Relaxed structures from a DFT study of CCCO adsorbed on Ru(10-15)

They can include metastable forms and reference structures, such as a clean host or a free molecule. Learned potentials proposed many of the starting structures, and made any amorphous part.

A slab (C3ORu80), relaxed in rev-vdW-DF2 with the first 40 atoms held:
84
Lattice="12.5651 0 0 -1.1695 10.7792 0 0 0 25" pbc="T T F"
Ru 6.883 0.747 6
Ru 6.591 3.442 6
Ru 6.299 6.136 6
Ru 6.006 8.831 6
Ru 0.308 0.034 6.134
Ru 0.016 2.728 6.134
Ru -0.276 5.423 6.134
Ru -0.569 8.118 6.134
Ru 4.544 1.856 6.803
Ru 4.252 4.551 6.803
Ru 3.96 7.246 6.803
Ru 3.667 9.941 6.803
Ru 10.535 1.143 6.937
Ru 10.242 3.838 6.937
Ru 9.95 6.533 6.937
Ru 9.657 9.227 6.937
Ru 2.498 0.271 7.607
Ru 2.205 2.966 7.607
Ru 1.913 5.661 7.607
Ru 1.621 8.355 7.607
Ru 8.196 2.252 7.741
Ru 7.903 4.947 7.741
Ru 7.611 7.642 7.741
Ru 7.318 10.337 7.741
Ru 0.159 1.381 8.411
Ru -0.134 4.075 8.411
Ru -0.426 6.77 8.411
Ru -0.718 9.465 8.411
Ru 6.149 0.667 8.544
Ru 5.857 3.362 8.544
Ru 5.564 6.057 8.544
Ru 5.272 8.752 8.544
Ru 10.385 2.49 9.214
Ru 10.092 5.185 9.214
Ru 9.8 7.88 9.214
Ru 9.508 10.574 9.214
Ru 3.81 1.777 9.348
Ru 3.518 4.471 9.348
Ru 3.225 7.166 9.348
Ru 2.933 9.861 9.348
Ru 8.336 0.91 10.012
Ru 8.056 3.602 10.009
Ru 7.755 6.297 10.019
Ru 7.446 8.99 9.992
Ru 1.766 0.195 10.117
Ru 1.476 2.888 10.112
Ru 1.187 5.58 10.113
Ru 0.889 8.276 10.121
Ru 5.994 2.026 10.797
Ru 5.706 4.702 10.799
Ru 5.42 7.412 10.802
Ru 5.126 10.094 10.802
Ru 11.676 3.984 10.945
Ru 11.383 6.691 10.935
Ru 11.983 1.284 10.951
Ru 11.1 9.373 10.95
Ru 3.928 0.424 11.648
Ru 3.634 3.124 11.64
Ru 3.349 5.811 11.644
Ru 3.05 8.511 11.638
Ru 9.627 2.405 11.741
Ru 9.341 5.108 11.733
Ru 9.075 7.74 11.732
Ru 8.761 10.564 11.72
Ru 1.615 1.569 12.326
Ru 1.275 4.23 12.326
Ru 1.024 6.902 12.323
Ru 0.711 9.627 12.327
Ru 7.519 0.853 12.474
Ru 7.263 3.516 12.474
Ru 6.947 6.175 12.478
Ru 6.656 8.905 12.601
Ru 11.906 2.652 13.094
Ru 11.611 5.337 13.096
Ru 11.005 10.704 13.143
Ru 5.307 1.944 13.233
Ru 5.02 4.63 13.236
Ru 4.727 7.327 13.236
Ru 11.379 8.056 13.177
C 8.561 9.138 13.174
Ru 4.433 10.028 13.236
C 9.714 9.288 13.991
C 10.32 8.43 14.935
O 10.397 8.025 16.056

A slab (C3ORu80), relaxed in rev-vdW-DF2 with the first 40 atoms held:
84
Lattice="12.5651 0 0 -1.1695 10.7792 0 0 0 25" pbc="T T F"
Ru 6.883 0.747 6
Ru 6.591 3.442 6
Ru 6.299 6.136 6
Ru 6.006 8.831 6
Ru 0.308 0.034 6.134
Ru 0.016 2.728 6.134
Ru -0.276 5.423 6.134
Ru -0.569 8.118 6.134
Ru 4.544 1.856 6.803
Ru 4.252 4.551 6.803
Ru 3.96 7.246 6.803
Ru 3.667 9.941 6.803
Ru 10.535 1.143 6.937
Ru 10.242 3.838 6.937
Ru 9.95 6.533 6.937
Ru 9.657 9.227 6.937
Ru 2.498 0.271 7.607
Ru 2.205 2.966 7.607
Ru 1.913 5.661 7.607
Ru 1.621 8.355 7.607
Ru 8.196 2.252 7.741
Ru 7.903 4.947 7.741
Ru 7.611 7.642 7.741
Ru 7.318 10.337 7.741
Ru 0.159 1.381 8.411
Ru -0.134 4.075 8.411
Ru -0.426 6.77 8.411
Ru -0.718 9.465 8.411
Ru 6.149 0.667 8.544
Ru 5.857 3.362 8.544
Ru 5.564 6.057 8.544
Ru 5.272 8.752 8.544
Ru 10.385 2.49 9.214
Ru 10.092 5.185 9.214
Ru 9.8 7.88 9.214
Ru 9.508 10.574 9.214
Ru 3.81 1.777 9.348
Ru 3.518 4.471 9.348
Ru 3.225 7.166 9.348
Ru 2.933 9.861 9.348
Ru 8.338 0.903 10.014
Ru 8.031 3.598 9.993
Ru 7.753 6.296 10.013
Ru 7.469 8.99 10.006
Ru 1.771 0.193 10.115
Ru 1.475 2.884 10.118
Ru 1.181 5.584 10.115
Ru 0.891 8.275 10.114
Ru 6.007 2.023 10.804
Ru 5.713 4.703 10.804
Ru 5.41 7.413 10.797
Ru 5.118 10.089 10.8
Ru 11.975 1.31 10.947
Ru 11.689 3.995 10.945
Ru 11.394 6.679 10.946
Ru 11.09 9.383 10.938
Ru 3.934 0.423 11.645
Ru 3.635 3.121 11.642
Ru 3.343 5.816 11.649
Ru 3.051 8.515 11.64
Ru 9.659 2.349 11.731
Ru 9.354 5.167 11.73
Ru 9.042 7.794 11.737
Ru 8.749 10.496 11.736
Ru 1.596 1.52 12.333
Ru 1.291 4.231 12.321
Ru 1.008 6.938 12.332
Ru 0.692 9.619 12.325
Ru 7.53 0.782 12.477
Ru 6.938 6.242 12.475
Ru 6.681 8.906 12.473
Ru 7.254 3.516 12.607
Ru 11.908 2.69 13.14
Ru 11.623 5.319 13.139
Ru 11.312 8.054 13.088
Ru 11.022 10.729 13.089
Ru 5.316 1.939 13.235
C 9.181 3.722 13.162
Ru 5.024 4.638 13.236
Ru 4.724 7.332 13.232
Ru 4.436 10.021 13.236
C 10.304 3.845 14.078
C 10.371 3.89 15.411
O 10.487 3.931 16.571

A slab (C3ORu80), relaxed in rev-vdW-DF2 with the first 40 atoms held:
84
Lattice="12.5651 0 0 -1.1695 10.7792 0 0 0 25" pbc="T T F"
Ru 6.883 0.747 6
Ru 6.591 3.442 6
Ru 6.299 6.136 6
Ru 6.006 8.831 6
Ru 0.308 0.034 6.134
Ru 0.016 2.728 6.134
Ru -0.276 5.423 6.134
Ru -0.569 8.118 6.134
Ru 4.544 1.856 6.803
Ru 4.252 4.551 6.803
Ru 3.96 7.246 6.803
Ru 3.667 9.941 6.803
Ru 10.535 1.143 6.937
Ru 10.242 3.838 6.937
Ru 9.95 6.533 6.937
Ru 9.657 9.227 6.937
Ru 2.498 0.271 7.607
Ru 2.205 2.966 7.607
Ru 1.913 5.661 7.607
Ru 1.621 8.355 7.607
Ru 8.196 2.252 7.741
Ru 7.903 4.947 7.741
Ru 7.611 7.642 7.741
Ru 7.318 10.337 7.741
Ru 0.159 1.381 8.411
Ru -0.134 4.075 8.411
Ru -0.426 6.77 8.411
Ru -0.718 9.465 8.411
Ru 6.149 0.667 8.544
Ru 5.857 3.362 8.544
Ru 5.564 6.057 8.544
Ru 5.272 8.752 8.544
Ru 10.385 2.49 9.214
Ru 10.092 5.185 9.214
Ru 9.8 7.88 9.214
Ru 9.508 10.574 9.214
Ru 3.81 1.777 9.348
Ru 3.518 4.471 9.348
Ru 3.225 7.166 9.348
Ru 2.933 9.861 9.348
Ru 8.345 0.9 10.015
Ru 8.058 3.595 10.02
Ru 7.74 6.275 10.012
Ru 7.436 8.993 9.995
Ru 1.767 0.19 10.113
Ru 1.472 2.89 10.116
Ru 1.179 5.579 10.118
Ru 0.886 8.273 10.118
Ru 5.989 2.016 10.804
Ru 5.691 4.712 10.793
Ru 5.425 7.405 10.815
Ru 5.122 10.107 10.798
Ru 11.681 3.998 10.947
Ru 11.407 6.701 10.93
Ru 11.118 9.4 10.934
Ru 11.958 1.295 10.951
Ru 3.918 0.429 11.638
Ru 3.637 3.124 11.646
Ru 3.337 5.811 11.646
Ru 3.05 8.516 11.642
Ru 9.623 2.383 11.738
Ru 9.038 7.768 11.673
Ru 9.303 5.053 11.769
Ru 8.768 10.511 11.8
Ru 1.573 1.54 12.327
Ru 1.278 4.226 12.338
Ru 0.733 9.621 12.337
Ru 1.002 6.912 12.352
Ru 7.518 0.86 12.483
Ru 7.238 3.487 12.474
Ru 6.975 6.221 12.597
Ru 6.617 8.913 12.585
Ru 11.899 2.645 13.094
Ru 11.597 5.376 13.098
Ru 11.328 8.077 13.078
Ru 11.065 10.765 13.111
Ru 5.29 1.941 13.238
Ru 5.018 4.642 13.236
Ru 4.694 7.326 13.24
C 8.531 9.08 13.243
Ru 4.415 10.034 13.239
C 8.764 6.643 13.637
C 9.327 7.996 13.767
O 9.545 5.571 13.869

A slab (C3ORu80), relaxed in rev-vdW-DF2 with the first 40 atoms held:
84
Lattice="12.5651 0 0 -1.1695 10.7792 0 0 0 25" pbc="T T F"
Ru 6.883 0.747 6
Ru 6.591 3.442 6
Ru 6.299 6.136 6
Ru 6.006 8.831 6
Ru 0.308 0.034 6.134
Ru 0.016 2.728 6.134
Ru -0.276 5.423 6.134
Ru -0.569 8.118 6.134
Ru 4.544 1.856 6.803
Ru 4.252 4.551 6.803
Ru 3.96 7.246 6.803
Ru 3.667 9.941 6.803
Ru 10.535 1.143 6.937
Ru 10.242 3.838 6.937
Ru 9.95 6.533 6.937
Ru 9.657 9.227 6.937
Ru 2.498 0.271 7.607
Ru 2.205 2.966 7.607
Ru 1.913 5.661 7.607
Ru 1.621 8.355 7.607
Ru 8.196 2.252 7.741
Ru 7.903 4.947 7.741
Ru 7.611 7.642 7.741
Ru 7.318 10.337 7.741
Ru 0.159 1.381 8.411
Ru -0.134 4.075 8.411
Ru -0.426 6.77 8.411
Ru -0.718 9.465 8.411
Ru 6.149 0.667 8.544
Ru 5.857 3.362 8.544
Ru 5.564 6.057 8.544
Ru 5.272 8.752 8.544
Ru 10.385 2.49 9.214
Ru 10.092 5.185 9.214
Ru 9.8 7.88 9.214
Ru 9.508 10.574 9.214
Ru 3.81 1.777 9.348
Ru 3.518 4.471 9.348
Ru 3.225 7.166 9.348
Ru 2.933 9.861 9.348
Ru 8.352 0.908 10
Ru 8.046 3.597 10.018
Ru 7.767 6.297 10
Ru 7.468 8.987 10.005
Ru 1.769 0.195 10.122
Ru 1.45 2.884 10.104
Ru 1.185 5.582 10.122
Ru 0.893 8.278 10.118
Ru 5.991 2.007 10.774
Ru 5.697 4.715 10.824
Ru 5.418 7.398 10.797
Ru 5.126 10.108 10.796
Ru 11.974 1.303 10.932
Ru 11.678 3.991 10.929
Ru 11.381 6.692 10.932
Ru 11.089 9.384 10.934
Ru 3.671 3.112 11.587
Ru 3.343 5.827 11.64
Ru 3.05 8.505 11.65
Ru 3.933 0.418 11.651
Ru 9.314 5.104 11.744
Ru 9.045 7.797 11.741
Ru 8.743 10.485 11.741
Ru 9.6 2.404 11.762
Ru 0.986 6.921 12.328
Ru 0.695 9.631 12.331
Ru 1.551 1.474 12.416
Ru 1.239 4.302 12.406
Ru 7.582 0.814 12.465
Ru 7.251 3.517 12.48
Ru 7.018 6.243 12.459
Ru 6.671 8.905 12.468
Ru 11.748 2.641 13.085
Ru 11.572 5.349 13.076
Ru 11.307 8.048 13.078
Ru 10.995 10.736 13.081
Ru 4.748 7.312 13.227
Ru 4.45 10.019 13.227
Ru 5.369 1.88 13.343
C 2.474 3.024 13.326
Ru 5.005 4.652 13.292
C 3.675 3.239 14.054
C 4.335 2.446 15.034
O 4.413 2.144 16.189

A slab (C3ORu80), relaxed in rev-vdW-DF2 with the first 40 atoms held:
84
Lattice="12.5651 0 0 -1.1695 10.7792 0 0 0 25" pbc="T T F"
Ru 6.883 0.747 6
Ru 6.591 3.442 6
Ru 6.299 6.136 6
Ru 6.006 8.831 6
Ru 0.308 0.034 6.134
Ru 0.016 2.728 6.134
Ru -0.276 5.423 6.134
Ru -0.569 8.118 6.134
Ru 4.544 1.856 6.803
Ru 4.252 4.551 6.803
Ru 3.96 7.246 6.803
Ru 3.667 9.941 6.803
Ru 10.535 1.143 6.937
Ru 10.242 3.838 6.937
Ru 9.95 6.533 6.937
Ru 9.657 9.227 6.937
Ru 2.498 0.271 7.607
Ru 2.205 2.966 7.607
Ru 1.913 5.661 7.607
Ru 1.621 8.355 7.607
Ru 8.196 2.252 7.741
Ru 7.903 4.947 7.741
Ru 7.611 7.642 7.741
Ru 7.318 10.337 7.741
Ru 0.159 1.381 8.411
Ru -0.134 4.075 8.411
Ru -0.426 6.77 8.411
Ru -0.718 9.465 8.411
Ru 6.149 0.667 8.544
Ru 5.857 3.362 8.544
Ru 5.564 6.057 8.544
Ru 5.272 8.752 8.544
Ru 10.385 2.49 9.214
Ru 10.092 5.185 9.214
Ru 9.8 7.88 9.214
Ru 9.508 10.574 9.214
Ru 3.81 1.777 9.348
Ru 3.518 4.471 9.348
Ru 3.225 7.166 9.348
Ru 2.933 9.861 9.348
Ru 8.339 0.903 10.019
Ru 8.06 3.604 10
Ru 7.76 6.292 10.006
Ru 7.473 8.995 9.999
Ru 1.742 0.189 10.104
Ru 1.478 2.883 10.123
Ru 1.186 5.578 10.118
Ru 0.892 8.275 10.121
Ru 5.989 2.021 10.776
Ru 5.711 4.702 10.796
Ru 5.417 7.412 10.796
Ru 5.114 10.092 10.821
Ru 11.976 1.296 10.93
Ru 11.673 3.995 10.934
Ru 11.381 6.686 10.933
Ru 11.092 9.384 10.93
Ru 3.96 0.444 11.588
Ru 3.341 5.821 11.649
Ru 3.051 8.499 11.639
Ru 9.612 2.413 11.741
Ru 3.64 3.129 11.651
Ru 9.339 5.104 11.738
Ru 9.033 7.789 11.743
Ru 8.715 10.493 11.768
Ru 1.28 4.216 12.329
Ru 0.989 6.925 12.329
Ru 1.54 1.586 12.418
Ru 0.67 9.538 12.403
Ru 7.544 0.813 12.479
Ru 7.288 3.528 12.463
Ru 6.962 6.213 12.468
Ru 6.732 8.882 12.462
Ru 11.867 2.651 13.078
Ru 11.602 5.349 13.079
Ru 11.284 8.035 13.079
Ru 10.868 10.723 13.083
Ru 5.036 4.644 13.228
Ru 4.739 7.352 13.226
C 2.774 0.268 13.326
Ru 5.353 2.013 13.345
Ru 4.426 10.004 13.291
C 3.992 0.319 14.054
C 4.457 1.243 15.032
O 4.456 1.561 16.186
